Relaxed structures: Ta(110) on YAlO3(100) (orthorhombic perovskite structure)

The metal film is strained to fit the substrate, and the learned potential PET-MAD placed it. DFT then relaxed the substrate's upper half and the film's two nearest planes, with the rest of the film rigid.

The substrate's slab alone (16 Al, 48 O and 16 Y atoms), relaxed in r2SCAN+rVV10:
80
Lattice="-7.3621 5.1685 0 -7.3621 -5.1685 0 0 0 29.9192" pbc="T T F"
O -7.245 -3.524 5.5
O -11.162 1.644 5.5
O -7.245 1.645 5.5
O -3.8 1.644 5.5
Y -9.204 -2.727 6.146
Y -9.204 2.442 6.146
O -12.885 -0.429 6.191
O -5.522 -0.428 6.191
O -9.203 0.217 6.425
O -1.841 0.217 6.425
Al -7.26 -5.041 6.499
Al -11.147 0.127 6.499
Al -7.26 0.127 6.499
Al -3.785 0.127 6.499
Y -5.522 -2.613 6.552
Y -5.522 2.555 6.552
O -10.752 -1.499 7.439
O -7.655 -1.499 7.439
O -3.39 -1.499 7.439
O -7.655 3.669 7.439
O -7.042 -4.132 8.054
O -11.364 1.036 8.054
O -7.042 1.036 8.054
O -4.002 1.036 8.054
Y -9.203 -0.115 8.748
Y -1.841 -0.115 8.748
O -5.522 -2.137 8.93
O -5.522 3.032 8.93
Al -7.33 -2.571 9.038
Al -3.714 -2.571 9.038
Al -7.33 2.597 9.038
Al -3.714 2.597 9.038
O -9.203 -2.997 9.087
O -9.203 2.171 9.087
Y -12.884 0.053 9.427
Y -5.522 0.053 9.427
O -10.72 -1.067 10.169
O -7.685 -1.067 10.169
O -3.358 -1.067 10.169
O -7.685 4.101 10.169
O -7.044 -3.647 10.659
O -11.362 1.522 10.659
O -7.044 1.522 10.659
O -4 1.522 10.659
Y -9.203 -2.535 11.377
Y -9.203 2.634 11.377
O -12.884 -0.417 11.712
O -5.522 -0.417 11.712
Al -11.012 0.01 11.772
Al -7.394 0.01 11.772
Al -3.65 0.01 11.772
Al -0.031 0.01 11.772
O -9.203 0.443 11.88
O -1.841 0.443 11.88
Y -5.522 -2.7 12.069
Y -5.522 2.468 12.069
O -10.723 -1.551 12.753
O -7.683 -1.551 12.753
O -3.361 -1.551 12.753
O -7.683 3.617 12.753
O -7.068 -4.089 13.378
O -11.337 1.079 13.378
O -7.068 1.08 13.378
O -3.975 1.079 13.378
Al -10.94 -2.459 14.31
Al -7.466 -2.459 14.31
Al -3.577 -2.459 14.31
Y -9.203 -0.03 14.257
Y -1.841 -0.03 14.257
Al -7.466 2.709 14.31
O -5.522 -2.365 14.386
O -5.522 2.803 14.386
O -9.203 -3.015 14.617
O -9.203 2.153 14.617
Y -12.884 -0.143 14.677
Y -5.522 -0.143 14.677
O -10.924 -0.945 15.312
O -7.482 -0.945 15.312
O -3.562 -0.945 15.312
O -7.482 4.224 15.312

The strained film alone (40 Ta atoms), relaxed in r2SCAN+rVV10:
40
Lattice="-7.3621 5.1685 0 -7.3621 -5.1685 0 0 0 29.9192" pbc="T T F"
Ta -7.124 -3.753 17.65
Ta -10.805 -1.169 17.65
Ta -7.86 -1.169 17.65
Ta -4.916 -1.169 17.65
Ta -1.971 -1.169 17.65
Ta -11.541 1.416 17.65
Ta -8.597 1.416 17.65
Ta -5.652 1.416 17.65
Ta -2.707 1.416 17.65
Ta -6.388 4 17.65
Ta -8.965 -2.462 19.901
Ta -6.02 -2.462 19.901
Ta -12.646 0.123 19.901
Ta -9.701 0.123 19.901
Ta -6.757 0.123 19.901
Ta -3.812 0.123 19.901
Ta -0.867 0.123 19.901
Ta -10.438 2.707 19.901
Ta -7.493 2.707 19.901
Ta -4.548 2.707 19.901
Ta -7.125 -3.755 22.241
Ta -10.806 -1.171 22.241
Ta -7.861 -1.171 22.241
Ta -4.917 -1.171 22.241
Ta -1.972 -1.171 22.241
Ta -11.542 1.413 22.241
Ta -8.598 1.413 22.241
Ta -5.653 1.413 22.241
Ta -2.708 1.413 22.241
Ta -6.389 3.997 22.241
Ta -8.966 -2.463 24.571
Ta -6.021 -2.463 24.571
Ta -12.647 0.121 24.571
Ta -9.702 0.121 24.571
Ta -6.757 0.121 24.571
Ta -3.812 0.121 24.571
Ta -0.867 0.121 24.571
Ta -10.438 2.705 24.571
Ta -7.493 2.705 24.571
Ta -4.548 2.705 24.571
